Relaxed surfaces of SrLuScGa2OS6 (P312)

Miller indices refer to the conventional cell with roughly a = 6.3 Å, c = 7.7 Å. A slab's termination, or an adsorbate's site, needn't be the most stable one. Unless it was free, the lattice is the bulk crystal's, which may come from another functional.

A (2-1-11) slab (8 Ga, 4 Lu, 4 O, 24 S, 4 Sc and 4 Sr atoms), relaxed in r2SCAN+rVV10 with the first 21 atoms held:
48
Lattice="10.0212 0 0 3.8793 9.2399 0 0 0 26.546" pbc="T T F"
S 4.461 7.333 10.996
S 8.447 1.291 11.055
S 6.441 4.237 11.152
Sc 5.927 1.719 11.452
Lu 3.879 4.799 11.452
S 3.406 2.219 11.752
S 9.224 8.469 11.849
S 11.339 5.244 11.908
Ga 13.445 8.937 12.246
O 0.916 0.609 12.931
Sr 6.843 6.769 12.931
Ga 2.287 1.52 13.615
S 6.508 2.033 13.954
S 4.353 5.231 14.013
S 12.368 8.177 14.11
Sc 11.853 5.659 14.41
Lu 9.806 8.739 14.41
S 9.332 6.159 14.71
S 11.272 3.169 14.806
S 7.244 9.184 14.865
Ga 5.471 3.637 15.204
S 6.133 5.631 7.824
S 0.442 0.122 7.964
S 8.961 3.382 8.191
Lu 8.089 0.911 8.537
Sc 3.896 7.086 8.613
Ga 5.19 3.784 8.655
S 5.526 1.608 8.816
S 11.423 7.558 8.809
S 3.098 4.51 8.914
Ga 7.834 4.943 9.277
Sr 1.046 2.452 10.017
O 8.583 6.182 10.289
Ga 10.242 6.819 10.62
Sr 9.033 1.444 15.784
O 6.587 5.036 15.768
Ga 8.206 5.391 16.623
Sr 5.111 7.022 16.702
S 6.472 0.206 16.98
S 4.349 2.858 16.976
S 12.33 5.821 17.014
O 13.492 8.742 17.016
Ga 11.931 7.967 17.207
Sc 3.886 0.34 17.374
Lu 1.741 3.28 17.383
S 9.19 3.678 17.673
S 7.705 7.155 17.968
S 1.844 0.992 18.383

A (11-22) slab (10 Ga, 5 Lu, 5 O, 30 S, 5 Sc and 5 Sr atoms), relaxed in r2SCAN+rVV10 with the first 20 atoms held:
60
Lattice="10.0212 0 0 0 11.095 0 0 0 27.5321" pbc="T T F"
S 2.521 3.638 11.883
S 2.562 7.494 11.933
S 2.629 11.058 12.013
Ga 3.639 5.547 12.443
Ga 8.429 0 12.626
S 9.507 1.947 13.136
S 9.44 5.51 13.056
S 9.548 9.185 13.186
O 7.058 0 13.766
Lu 2.047 1.849 13.766
Sr 7.058 7.397 13.766
Sc 2.047 9.246 13.766
S 4.568 9.185 14.346
S 4.609 1.947 14.396
S 4.676 5.51 14.476
Ga 5.687 0 14.906
Ga 0.455 5.547 15.089
S 1.466 11.058 15.519
S 1.574 3.638 15.649
S 1.533 7.494 15.6
S 6.4 10.574 7.453
S 5.706 7.137 8.351
Ga 4.515 0.22 8.508
Lu 7.598 1.588 8.843
S 4.963 2.316 8.762
O 3.032 10.374 8.901
Sr 2.858 7.82 8.972
Sc 7.467 9.007 9.131
S 0.106 9.208 9.302
S 0.268 1.728 9.354
S 0.732 5.613 9.527
Ga 1.525 10.997 9.964
S 7.662 3.883 10.067
Ga 6.255 5.779 10.073
S 7.169 11.01 10.696
Sc 0.111 3.769 11.009
S 7.453 7.483 11.022
O 5.09 5.173 11.338
Lu 0.028 7.341 11.266
Sr 5.354 2.701 11.668
Sr 8.762 2.701 15.864
O 9.026 5.173 16.194
Lu 4.067 7.341 16.266
Sc 3.983 3.769 16.523
S 6.663 7.483 16.51
S 6.947 11.01 16.836
S 6.454 3.883 17.466
Ga 7.861 5.779 17.459
Ga 2.57 10.997 17.568
S 3.362 5.613 18.005
S 3.826 1.728 18.178
S 3.988 9.208 18.23
Sc 6.649 9.007 18.402
Sr 1.237 7.82 18.56
O 1.062 10.374 18.631
Lu 6.518 1.588 18.689
S 9.153 2.316 18.77
Ga 9.601 0.22 19.025
S 8.409 7.137 19.181
S 7.716 10.574 20.079

A (10-11) slab (6 Ga, 3 Lu, 3 O, 18 S, 3 Sc and 3 Sr atoms), relaxed in r2SCAN+rVV10 with the first 12 atoms held:
36
Lattice="6.4057 0 0 3.2028 9.4956 0 0 0 27.6091" pbc="T T F"
S 4.284 0.604 12.202
S 5.429 4.308 12.424
Ga 3.203 4.694 12.748
Lu 6.406 1.933 13.039
S 4.348 9.112 13.575
O 3.203 6.141 13.79
S 2.122 3.149 14.034
Sc 3.203 0.853 14.54
Ga 3.203 7.588 14.831
S 7.382 8.018 15.095
Sr 6.406 5.061 15.29
S 5.26 2.161 15.407
S 7.413 3.91 7.687
S 8.753 7.64 8.051
Lu 3.006 5.02 8.558
Ga 6.777 7.722 8.853
S 4.316 2.727 9.009
S 5.283 6.169 9.321
O 5.952 9.111 9.621
Sc 6.403 3.931 9.829
Ga 3.188 1.291 10.263
Sr 3.745 8.305 10.616
S 1.006 1.759 10.706
S 2.038 5.378 10.929
S 4.249 6.725 16.733
S 2.046 0.9 16.828
Ga 6.263 1.363 17.284
Lu 6.351 8.129 17.555
S 7.456 5.732 18.164
O 6.684 2.64 18.662
S 8.386 9.352 18.65
Ga 5.985 4.278 18.952
Sc 3.325 7.06 18.96
Sr 2.51 1.836 19.426
S 4.014 4.562 19.789
S 5.127 8.331 19.887

A (0001) slab (8 Ga, 4 Lu, 4 O, 24 S, 4 Sc and 4 Sr atoms), relaxed in r2SCAN+rVV10 with the first 20 atoms held:
48
Lattice="6.4057 0 0 0 11.095 0 0 0 30.8132" pbc="T T F"
S 2.226 0.037 13.121
S 5.26 1.91 13.121
S 2.122 3.601 13.121
S 5.429 5.584 13.121
S 2.058 7.457 13.121
S 5.325 9.148 13.121
Ga 0 0 13.623
Ga 3.203 5.547 13.623
O 0 0 15.407
Sr 0 3.698 15.407
O 3.203 5.547 15.407
Sr 3.203 9.246 15.407
Ga 0 0 17.19
Ga 3.203 5.547 17.19
S 4.179 0.037 17.692
S 1.145 1.91 17.692
S 4.284 3.601 17.692
S 0.976 5.584 17.692
S 4.348 7.457 17.692
S 1.081 9.148 17.692
O 0.446 10.836 7.618
Sr 2.485 10.008 7.801
Ga 6.377 0.045 9.308
S 4.185 0.07 9.921
S 4.342 7.44 9.917
S 1.144 1.855 10.046
S 4.22 3.645 9.98
S 1.007 5.639 9.977
Ga 3.189 5.569 10.176
S 1.013 9.197 10.163
Lu 6.402 3.672 11.465
Lu 3.216 9.258 11.542
Sc 3.167 1.855 11.561
Sc 0.005 7.396 11.582
Sc 3.198 1.849 19.232
Lu 6.392 3.711 19.271
Sc 0.036 7.403 19.252
Lu 3.206 9.22 19.348
Ga 0.014 0.022 20.638
S 2.19 3.65 20.65
S 2.195 0.092 20.836
S 2.059 7.402 20.767
S 5.388 9.193 20.834
S 5.267 1.892 20.897
S 5.423 5.618 20.892
Ga 3.232 5.592 21.505
Sr 0.718 4.46 23.012
O 2.756 5.288 23.195
